Relaxed point defects in GaSe (P63/mmc)

Each is one defect in a periodic cell, named by the atoms that it adds and removes. Nearby atoms may have rearranged, and its site needn't be the most stable one. Unless it was free, the lattice is the bulk crystal's, which may come from another functional.

Ga in place of one Se atom (Ga29Se27, charge +1), relaxed in r2SCAN+rVV10:
56
Lattice="7.5076 6.5018 0 -1.8769 9.7527 0 0 0 16.1147" pbc="T T T"
Se 0.034 4.322 1.663
Se 3.796 4.319 1.683
Se 1.907 7.568 1.691
Se 5.668 7.569 1.657
Se 0.042 10.82 1.653
Se 3.784 10.824 1.686
Se 5.664 14.073 1.677
Ga 0.034 2.151 2.806
Ga 1.901 5.393 2.839
Ga 5.661 5.413 2.838
Ga 0.02 8.666 2.835
Ga 3.788 8.651 2.833
Ga 1.894 11.904 2.841
Ga 5.661 11.904 2.836
Ga 0.035 2.152 5.24
Ga 1.898 5.395 5.276
Ga 5.668 5.411 5.275
Ga 3.78 8.646 5.269
Ga 0.031 8.654 5.271
Ga 1.903 11.907 5.276
Ga 5.657 11.899 5.272
Se 0.029 4.293 6.448
Se 3.794 4.328 6.429
Se 1.911 7.561 6.434
Se 5.689 7.589 6.438
Se 0.025 10.828 6.44
Se 3.79 10.812 6.427
Se 5.671 14.069 6.431
Se -0.021 8.615 9.627
Se 3.566 8.655 9.61
Se 1.999 12.016 9.584
Se 5.547 11.998 9.642
Se 1.728 5.236 9.651
Se 5.612 5.631 9.672
Ga 0.065 2.165 9.811
Ga 0.152 10.84 10.658
Ga 3.734 4.386 10.82
Ga 1.767 7.486 10.835
Ga 3.711 10.842 10.819
Ga 5.551 14.205 10.83
Ga 5.399 7.806 10.885
Ga -0.239 4.537 10.981
Ga 0.014 10.842 13.143
Ga 3.724 4.36 13.257
Ga 1.835 7.555 13.274
Ga 5.574 7.645 13.322
Ga 3.707 10.839 13.26
Ga 5.579 14.114 13.261
Ga -0.066 4.345 13.413
Se 0.009 2.137 14.408
Se 5.577 5.461 14.421
Se -0.042 8.698 14.374
Se 1.826 11.939 14.391
Se 1.843 5.417 14.468
Se 3.669 8.693 14.452
Se 5.534 11.961 14.464

Ga in place of one Se atom (Ga29Se27, charge +3), relaxed in r2SCAN+rVV10:
56
Lattice="7.5076 6.5018 0 -1.8769 9.7527 0 0 0 16.1147" pbc="T T T"
Se -0.018 4.407 1.664
Se 3.742 4.379 1.748
Se 5.586 7.595 1.665
Se 0.024 10.844 1.679
Se 3.737 10.878 1.747
Se 5.616 14.118 1.747
Se 1.869 7.616 1.755
Ga -0.023 2.203 2.694
Ga 1.839 5.44 2.878
Ga 5.615 5.467 2.88
Ga -0.023 8.708 2.881
Ga 3.75 8.703 2.875
Ga 5.62 11.945 2.882
Ga 1.839 11.962 2.882
Ga -0.019 2.201 5.102
Ga 5.653 5.41 5.323
Ga 1.902 5.468 5.323
Ga -0.028 8.661 5.325
Ga 3.689 8.746 5.32
Ga 5.556 11.935 5.327
Ga 1.859 11.994 5.33
Se -0.01 4.284 6.445
Se 5.684 7.666 6.432
Se 3.762 4.386 6.508
Se 1.864 7.619 6.511
Se -0.091 10.909 6.46
Se 3.705 10.873 6.523
Se 5.634 14.09 6.513
Ga -0.073 2.206 8.356
Se 1.826 5.352 9.618
Se 5.649 5.422 9.634
Se 3.775 8.614 9.627
Se -0.024 8.69 9.612
Se 1.856 11.927 9.618
Se 5.638 11.879 9.623
Ga 3.74 4.324 10.821
Ga 1.849 7.55 10.802
Ga 3.762 10.8 10.811
Ga 5.642 14.097 10.83
Ga -0.027 4.534 10.939
Ga 5.467 7.466 10.931
Ga 0.225 10.716 10.939
Ga 1.871 7.547 13.247
Ga 3.749 10.808 13.248
Ga 3.765 4.325 13.256
Ga 5.637 14.064 13.263
Ga 0.003 4.282 13.383
Ga 5.675 7.58 13.379
Ga -0.009 10.828 13.387
Se 1.886 5.401 14.428
Se 5.635 5.39 14.428
Se 0.001 8.628 14.426
Se 3.731 8.642 14.4
Se 1.893 11.918 14.424
Se 5.603 11.901 14.417
Se 0.006 2.147 14.527

Ga in place of one Se atom (Ga29Se27, charge -3), loosely relaxed in r2SCAN+rVV10:
56
Lattice="7.5076 6.5018 0 -1.8769 9.7527 0 0 0 16.1147" pbc="T T T"
Se 3.775 4.337 1.613
Se 3.773 10.82 1.645
Se 5.661 14.092 1.625
Se 0.014 4.319 1.666
Se 1.919 7.581 1.666
Se 5.665 7.595 1.683
Se 0.013 10.852 1.68
Ga 1.894 5.402 2.819
Ga 5.644 5.399 2.814
Ga 0.017 8.665 2.817
Ga 1.906 11.938 2.815
Ga 5.633 11.93 2.815
Ga 0.011 2.173 2.878
Ga 3.771 8.671 2.854
Ga 0.019 2.173 5.329
Ga 1.865 5.411 5.259
Ga 5.629 5.438 5.251
Ga 3.79 8.648 5.293
Ga 0.031 8.685 5.254
Ga 1.906 11.901 5.251
Ga 5.674 11.929 5.255
Se 3.776 4.331 6.403
Se 1.894 7.578 6.429
Se 3.795 10.846 6.419
Se 5.654 14.101 6.404
Se 0.025 4.338 6.49
Se 5.679 7.584 6.51
Se 0.036 10.835 6.464
Ga -0.054 2.165 9.085
Se 1.849 11.905 9.747
Se 5.558 5.412 9.767
Se 1.885 5.48 9.769
Se -0.03 8.619 9.764
Se 3.644 8.709 9.759
Se 5.58 11.973 9.776
Ga -0.001 4.04 10.67
Ga 5.824 7.772 10.684
Ga -0.303 10.988 10.685
Ga 3.719 4.315 10.873
Ga 1.843 7.604 10.932
Ga 3.723 10.861 10.875
Ga 5.582 14.116 10.881
Ga -0.023 4.336 13.151
Ga 5.586 7.618 13.172
Ga -0.037 10.842 13.169
Ga 3.72 4.349 13.312
Ga 3.709 10.861 13.314
Ga 5.581 14.106 13.317
Ga 1.841 7.605 13.358
Se -0.043 2.18 14.427
Se 1.826 5.415 14.484
Se 5.576 5.452 14.482
Se -0.065 8.688 14.496
Se 3.711 8.704 14.502
Se 1.817 11.937 14.481
Se 5.602 11.925 14.46

Ga in place of one Se atom (Ga29Se27, charge +2, atomic moments summing to 0.6 μB), relaxed in r2SCAN+rVV10:
56
Lattice="7.5076 6.5018 0 -1.8769 9.7527 0 0 0 16.1147" pbc="T T T"
Se 0 4.4 1.65
Se 3.747 4.359 1.689
Se 1.874 7.613 1.695
Se 5.594 7.588 1.652
Se 0.036 10.84 1.653
Se 3.752 10.867 1.688
Se 5.631 14.112 1.699
Ga -0.008 2.193 2.684
Ga 1.867 5.446 2.844
Ga 5.616 5.441 2.842
Ga -0.009 8.696 2.849
Ga 3.742 8.702 2.837
Ga 5.621 11.942 2.845
Ga 1.867 11.952 2.844
Ga -0.004 2.192 5.091
Ga 5.65 5.4 5.283
Ga 1.912 5.46 5.285
Ga -0.015 8.636 5.288
Ga 3.697 8.739 5.28
Ga 5.572 11.947 5.287
Ga 1.89 11.996 5.287
Se -0.003 4.305 6.384
Se 5.669 7.644 6.374
Se -0.041 10.879 6.382
Se 3.772 4.383 6.483
Se 1.88 7.606 6.479
Se 3.727 10.869 6.485
Se 5.634 14.092 6.487
Ga -0.03 2.155 8.347
Se 1.769 5.322 9.689
Se 5.683 5.49 9.704
Se 3.805 8.586 9.703
Se -0.036 8.721 9.67
Se 5.658 11.836 9.687
Se 1.81 11.956 9.691
Ga 3.75 4.387 10.843
Ga 1.833 7.549 10.832
Ga 3.726 10.797 10.818
Ga 5.65 14.066 10.849
Ga -0.048 4.258 10.98
Ga 5.704 7.635 10.973
Ga -0.001 10.845 10.956
Ga 3.756 4.356 13.277
Ga 1.853 7.562 13.271
Ga 3.724 10.82 13.256
Ga 5.621 14.057 13.283
Ga -0.02 4.28 13.437
Ga 5.662 7.593 13.433
Ga -0.056 10.857 13.424
Se -0.022 8.642 14.444
Se 3.705 8.665 14.434
Se 1.87 11.939 14.434
Se 1.872 5.418 14.461
Se 5.629 5.388 14.469
Se 5.57 11.904 14.457
Se -0.016 2.159 14.629

Ga in place of one Se atom (Ga29Se27, charge -2, atomic moments summing to 0.5 μB), relaxed in r2SCAN+rVV10:
56
Lattice="7.5076 6.5018 0 -1.8769 9.7527 0 0 0 16.1147" pbc="T T T"
Se 0.033 4.323 1.685
Se 3.798 4.331 1.676
Se 1.92 7.578 1.693
Se 5.678 7.59 1.686
Se 0.031 10.844 1.683
Se 3.79 10.824 1.681
Se 5.675 14.083 1.676
Ga 0.032 8.674 2.849
Ga 1.909 11.916 2.849
Ga 0.028 2.166 2.873
Ga 1.905 5.403 2.85
Ga 5.667 5.416 2.85
Ga 3.788 8.661 2.862
Ga 5.655 11.917 2.852
Ga 0.033 2.174 5.317
Ga 1.902 5.409 5.286
Ga 5.659 5.422 5.286
Ga 0.043 8.678 5.284
Ga 3.801 8.659 5.299
Ga 1.917 11.91 5.284
Ga 5.67 11.927 5.288
Se 3.794 4.33 6.441
Se 1.921 7.578 6.442
Se 3.801 10.837 6.446
Se 5.675 14.095 6.44
Se 0.041 4.341 6.478
Se 5.686 7.584 6.491
Se 0.044 10.838 6.468
Ga -0.065 2.18 9.564
Se 5.512 5.383 9.697
Se 1.919 5.5 9.697
Se -0.051 8.569 9.701
Se 3.597 8.734 9.686
Se 1.878 11.901 9.685
Se 5.55 12.02 9.708
Ga -0.012 4.293 10.649
Ga 5.604 7.653 10.662
Ga -0.123 10.853 10.662
Ga 3.696 4.291 10.856
Ga 1.834 7.602 10.899
Ga 3.737 10.865 10.851
Ga 5.542 14.144 10.862
Ga -0.035 4.395 13.12
Ga 5.522 7.591 13.131
Ga -0.027 10.826 13.13
Ga 3.698 4.34 13.294
Ga 1.828 7.61 13.325
Ga 3.704 10.854 13.288
Ga 5.568 14.118 13.296
Se -0.07 2.185 14.291
Se 1.804 11.92 14.445
Se 5.586 11.934 14.432
Se 1.816 5.426 14.459
Se 5.555 5.452 14.45
Se -0.072 8.698 14.464
Se 3.698 8.7 14.474

Se in place of one Ga atom (Ga27Se29, charge +1), loosely relaxed in r2SCAN+rVV10:
56
Lattice="7.5076 6.5018 0 -1.8769 9.7527 0 0 0 16.1147" pbc="T T T"
Se 1.774 7.5 1.53
Se 5.623 14.149 1.528
Se 3.8 4.392 1.588
Se 3.767 10.83 1.579
Se -0.021 10.894 1.654
Se 0.008 4.224 1.791
Se 5.659 7.64 1.784
Ga 3.545 8.67 2.717
Ga -0.019 8.763 2.698
Ga 1.833 11.911 2.694
Ga 5.559 12.044 2.736
Ga 5.665 5.34 2.839
Ga 1.967 5.429 2.837
Se 6.62 9.157 3.391
Ga 0.007 8.576 5.136
Ga 1.947 11.965 5.133
Ga 3.677 8.699 5.157
Ga 5.593 11.976 5.176
Ga 5.669 5.343 5.272
Ga 1.986 5.443 5.262
Ga 0.074 2.12 5.71
Se 3.795 4.299 6.446
Se 0.028 4.41 6.367
Se 5.561 7.549 6.378
Se 1.889 7.591 6.416
Se 0.141 10.755 6.364
Se 3.787 10.833 6.351
Se 5.682 14.085 6.443
Se -0.015 2.168 9.698
Se 1.858 5.422 9.715
Se 5.613 5.426 9.712
Se -0.026 8.674 9.723
Se 3.73 8.675 9.713
Se 1.858 11.924 9.724
Se 5.607 11.917 9.712
Ga -0.012 4.333 10.867
Ga 3.746 4.342 10.877
Ga 1.863 7.589 10.877
Ga 5.621 7.595 10.866
Ga -0.012 10.84 10.883
Ga 3.742 10.837 10.885
Ga 5.614 14.082 10.877
Ga -0.014 4.322 13.301
Ga 3.745 4.338 13.317
Ga 1.863 7.585 13.316
Ga 5.625 7.603 13.3
Ga 3.737 10.84 13.324
Ga -0.017 10.851 13.319
Ga 5.619 14.087 13.315
Se -0.027 2.173 14.485
Se 1.843 5.411 14.474
Se 5.611 5.442 14.47
Se -0.022 8.678 14.465
Se 3.736 8.665 14.479
Se 1.855 11.93 14.48
Se 5.619 11.916 14.476

Se in place of one Ga atom (Ga27Se29, charge -1), loosely relaxed in r2SCAN+rVV10:
56
Lattice="7.5076 6.5018 0 -1.8769 9.7527 0 0 0 16.1147" pbc="T T T"
Se 0.044 4.696 1.212
Se 0.076 10.867 1.466
Se 1.946 7.636 1.638
Se 5.612 14.196 1.641
Se 3.836 4.423 1.662
Se 3.835 10.857 1.691
Se 5.844 7.717 1.921
Ga 1.788 5.402 2.649
Ga 0.03 8.828 2.674
Ga 1.815 11.902 2.675
Ga 5.801 11.944 2.673
Ga 3.756 8.698 2.83
Ga 5.679 5.436 2.913
Se 6.972 9.066 3.541
Ga 1.806 5.319 5.113
Ga -0.037 8.633 5.123
Ga 1.81 11.871 5.12
Ga 5.66 11.881 5.118
Ga 5.591 5.357 5.33
Ga 3.722 8.609 5.253
Ga -0.164 1.964 5.78
Se 1.805 7.492 6.321
Se 3.75 10.835 6.3
Se 3.674 4.244 6.351
Se 5.651 14.035 6.384
Se -0.029 4.322 6.47
Se 0.048 10.72 6.463
Se 5.399 7.421 6.682
Se -0.026 2.176 9.729
Se 1.851 5.424 9.715
Se 5.608 5.409 9.722
Se -0.032 8.672 9.716
Se 3.717 8.689 9.715
Se 1.841 11.924 9.701
Se 5.602 11.923 9.712
Ga 3.736 4.33 10.874
Ga -0.02 4.35 10.888
Ga 1.856 7.593 10.877
Ga 5.6 7.587 10.868
Ga -0.012 10.836 10.889
Ga 3.725 10.854 10.877
Ga 5.616 14.084 10.887
Ga 3.758 4.346 13.3
Ga -0.019 4.351 13.323
Ga 1.869 7.605 13.309
Ga 5.617 7.61 13.298
Ga -0.012 10.846 13.326
Ga 3.727 10.856 13.307
Ga 5.626 14.107 13.316
Se 1.877 5.434 14.446
Se -0.029 2.179 14.47
Se 5.615 5.449 14.468
Se -0.016 8.677 14.481
Se 3.738 8.686 14.474
Se 1.855 11.943 14.477
Se 5.589 11.939 14.464

Se in place of one Ga atom (Ga27Se29, charge -3), loosely relaxed in r2SCAN+rVV10:
56
Lattice="7.5076 6.5018 0 -1.8769 9.7527 0 0 0 16.1147" pbc="T T T"
Se 0.001 4.563 1.168
Se 5.454 7.458 1.242
Se 0.244 10.693 1.181
Se 3.733 4.267 1.732
Se 3.83 10.836 1.734
Se 5.609 14.115 1.714
Se 1.87 7.555 1.756
Ga 1.69 5.266 2.679
Ga 5.608 5.597 2.68
Ga 3.913 8.564 2.667
Ga -0.018 8.861 2.668
Ga 1.697 11.786 2.691
Ga 5.845 11.804 2.686
Se 0.17 2.274 3.62
Ga 1.723 5.316 5.122
Ga 5.614 5.532 5.121
Ga 3.861 8.602 5.12
Ga -0.013 8.815 5.123
Ga 1.748 11.826 5.13
Ga 5.768 11.852 5.129
Ga 0.022 2.163 5.836
Se 3.723 4.299 6.203
Se 1.879 7.579 6.206
Se 3.798 10.83 6.213
Se 5.627 14.109 6.219
Se 5.512 7.495 6.637
Se -0.009 4.484 6.7
Se 0.152 10.738 6.692
Se 1.872 5.433 9.737
Se 5.623 5.429 9.722
Se -0.013 8.662 9.741
Se 3.733 8.681 9.727
Se 1.859 11.934 9.722
Se 5.61 11.921 9.726
Se -0.015 2.177 9.789
Ga 3.761 4.344 10.893
Ga -0.005 4.368 10.924
Ga 1.878 7.595 10.914
Ga 5.602 7.585 10.922
Ga 0.014 10.829 10.92
Ga 3.736 10.848 10.896
Ga 5.617 14.082 10.898
Ga 3.766 4.351 13.314
Ga 1.876 7.602 13.343
Ga 3.732 10.861 13.32
Ga 5.618 14.082 13.319
Ga -0.006 4.366 13.364
Ga 5.61 7.597 13.362
Ga 0.01 10.833 13.358
Se -0.009 2.178 14.483
Se 1.893 5.435 14.491
Se 5.628 5.413 14.492
Se -0.026 8.654 14.494
Se 3.727 8.704 14.502
Se 5.592 11.933 14.499
Se 1.87 11.951 14.493

Se in place of one Ga atom (Ga27Se29, charge -2, atomic moments summing to 0.6 μB), relaxed in r2SCAN+rVV10:
56
Lattice="7.5076 6.5018 0 -1.8769 9.7527 0 0 0 16.1147" pbc="T T T"
Se 5.456 7.469 1.289
Se 0.191 10.698 1.319
Se -0.027 4.483 1.361
Se 3.718 4.258 1.708
Se 1.872 7.565 1.704
Se 3.815 10.84 1.691
Se 5.607 14.12 1.69
Ga 1.746 5.322 2.719
Ga 5.58 5.57 2.677
Ga 3.891 8.583 2.667
Ga -0.002 8.775 2.714
Ga 1.763 11.804 2.732
Ga 5.747 11.883 2.731
Se 0.371 2.31 3.486
Ga 5.606 5.496 5.124
Ga 3.834 8.632 5.124
Ga 1.787 5.361 5.156
Ga -0.005 8.755 5.168
Ga 1.798 11.841 5.168
Ga 5.705 11.888 5.175
Ga 0.03 2.172 5.745
Se 3.742 4.305 6.261
Se 1.899 7.589 6.265
Se 3.789 10.821 6.288
Se 5.616 14.108 6.277
Se -0.002 4.466 6.622
Se 5.54 7.517 6.561
Se 0.122 10.751 6.638
Se 1.868 5.428 9.727
Se 5.617 5.429 9.719
Se -0.017 8.666 9.728
Se 3.733 8.679 9.725
Se 1.857 11.933 9.714
Se 5.609 11.925 9.715
Se -0.021 2.173 9.757
Ga 3.756 4.342 10.886
Ga -0.009 4.357 10.897
Ga 1.872 7.592 10.898
Ga 5.607 7.586 10.911
Ga 0.003 10.835 10.896
Ga 3.738 10.85 10.883
Ga 5.616 14.086 10.885
Ga 3.758 4.343 13.313
Ga -0.01 4.35 13.332
Ga 1.867 7.595 13.329
Ga 5.605 7.589 13.349
Ga -0.003 10.837 13.33
Ga 3.731 10.845 13.311
Ga 5.609 14.081 13.309
Se -0.017 2.174 14.472
Se 1.875 5.424 14.478
Se 5.619 5.409 14.487
Se -0.032 8.66 14.474
Se 3.721 8.693 14.492
Se 1.862 11.938 14.479
Se 5.596 11.925 14.477

One interstitial Ga atom (Ga65Se64, charge +2, atomic moments summing to 0.7 μB), relaxed in r2SCAN+rVV10:
129
Lattice="15.0153 0 0 7.5076 13.0036 0 0 0 16.1147" pbc="T T T"
Ga 11.258 12.999 0
Se 9.401 1.068 1.678
Se 13.142 1.07 1.679
Se 3.768 4.317 1.69
Se 7.522 4.328 1.682
Se 11.274 4.321 1.683
Se 15.026 4.332 1.678
Se 5.647 7.572 1.683
Se 9.393 7.568 1.676
Se 13.157 7.571 1.673
Se 16.902 7.573 1.682
Se 7.526 10.825 1.689
Se 15.023 10.827 1.686
Se 18.782 10.827 1.68
Se 1.877 1.076 1.799
Se 5.649 1.075 1.785
Se 11.272 10.808 1.791
Ga 11.271 2.157 2.847
Ga 9.403 5.406 2.847
Ga 13.148 5.41 2.846
Ga 18.783 8.658 2.842
Ga 20.655 11.906 2.85
Ga 3.768 2.207 2.927
Ga 7.595 2.196 2.875
Ga 14.947 2.202 2.874
Ga 5.648 5.411 2.853
Ga 16.905 5.411 2.851
Ga 11.276 8.566 2.878
Ga 7.521 8.651 2.852
Ga 15.031 8.653 2.851
Ga 9.355 11.877 2.927
Ga 13.196 11.881 2.922
Ga 16.911 11.906 2.851
Ga 3.771 2.171 5.347
Ga 7.535 2.159 5.31
Ga 11.274 2.154 5.281
Ga 15.015 2.162 5.309
Ga 5.646 5.41 5.287
Ga 9.4 5.406 5.283
Ga 13.151 5.409 5.281
Ga 16.907 5.411 5.285
Ga 11.278 8.637 5.312
Ga 7.522 8.656 5.287
Ga 15.029 8.657 5.285
Ga 18.783 8.658 5.273
Ga 9.387 11.896 5.346
Ga 13.166 11.898 5.343
Ga 16.906 11.905 5.285
Ga 20.659 11.904 5.284
Se 9.406 1.064 6.449
Se 13.143 1.065 6.445
Se 7.522 4.329 6.446
Se 11.276 4.32 6.435
Se 15.028 4.331 6.444
Se 5.641 7.577 6.436
Se 16.908 7.577 6.435
Se 18.781 10.822 6.436
Se 1.879 1.076 6.459
Se 5.654 1.074 6.464
Se 3.767 4.344 6.463
Se 9.39 7.567 6.452
Se 13.162 7.568 6.454
Se 7.504 10.814 6.466
Se 11.277 10.809 6.464
Se 15.045 10.813 6.467
Se 3.74 2.196 9.648
Se 7.512 2.191 9.648
Se 14.987 2.192 9.646
Se 11.25 8.661 9.649
Se 9.361 11.931 9.649
Se 11.25 2.184 9.677
Se 5.626 5.437 9.662
Se 9.375 5.428 9.677
Se 13.124 5.428 9.677
Se 16.87 5.437 9.659
Se 7.494 8.676 9.667
Se 15.004 8.675 9.669
Se 18.756 8.684 9.677
Se 13.138 11.929 9.654
Se 16.888 11.94 9.668
Se 20.626 11.941 9.664
Ga 1.851 1.108 10.77
Ga 5.628 1.109 10.768
Ga 9.372 1.102 10.828
Ga 13.125 1.101 10.828
Ga 7.494 4.349 10.826
Ga 11.249 4.347 10.839
Ga 15.002 4.348 10.828
Ga 3.739 4.367 10.802
Ga 5.616 7.598 10.83
Ga 9.37 7.595 10.825
Ga 13.125 7.595 10.828
Ga 16.881 7.596 10.831
Ga 7.481 10.846 10.803
Ga 11.246 10.834 10.765
Ga 15.017 10.843 10.804
Ga 18.758 10.851 10.831
Ga 1.821 1.125 13.19
Ga 5.661 1.128 13.187
Ga 3.74 4.437 13.237
Ga 7.42 10.808 13.239
Ga 11.249 10.798 13.185
Ga 15.085 10.803 13.24
Ga 9.376 1.099 13.263
Ga 13.121 1.099 13.262
Ga 11.249 4.347 13.271
Ga 7.496 4.354 13.261
Ga 15.001 4.352 13.262
Ga 5.613 7.598 13.265
Ga 9.368 7.594 13.259
Ga 13.127 7.594 13.262
Ga 16.884 7.595 13.267
Ga 18.76 10.848 13.266
Se 3.744 2.196 14.325
Se 9.367 11.929 14.326
Se 13.139 11.929 14.315
Se 7.49 2.18 14.425
Se 11.25 2.178 14.432
Se 15.009 2.178 14.427
Se 5.623 5.436 14.437
Se 9.37 5.433 14.43
Se 13.129 5.432 14.431
Se 16.875 5.433 14.441
Se 7.494 8.676 14.431
Se 11.249 8.688 14.423
Se 15.006 8.673 14.435
Se 18.757 8.684 14.43
Se 16.89 11.936 14.434
Se 20.63 11.937 14.435
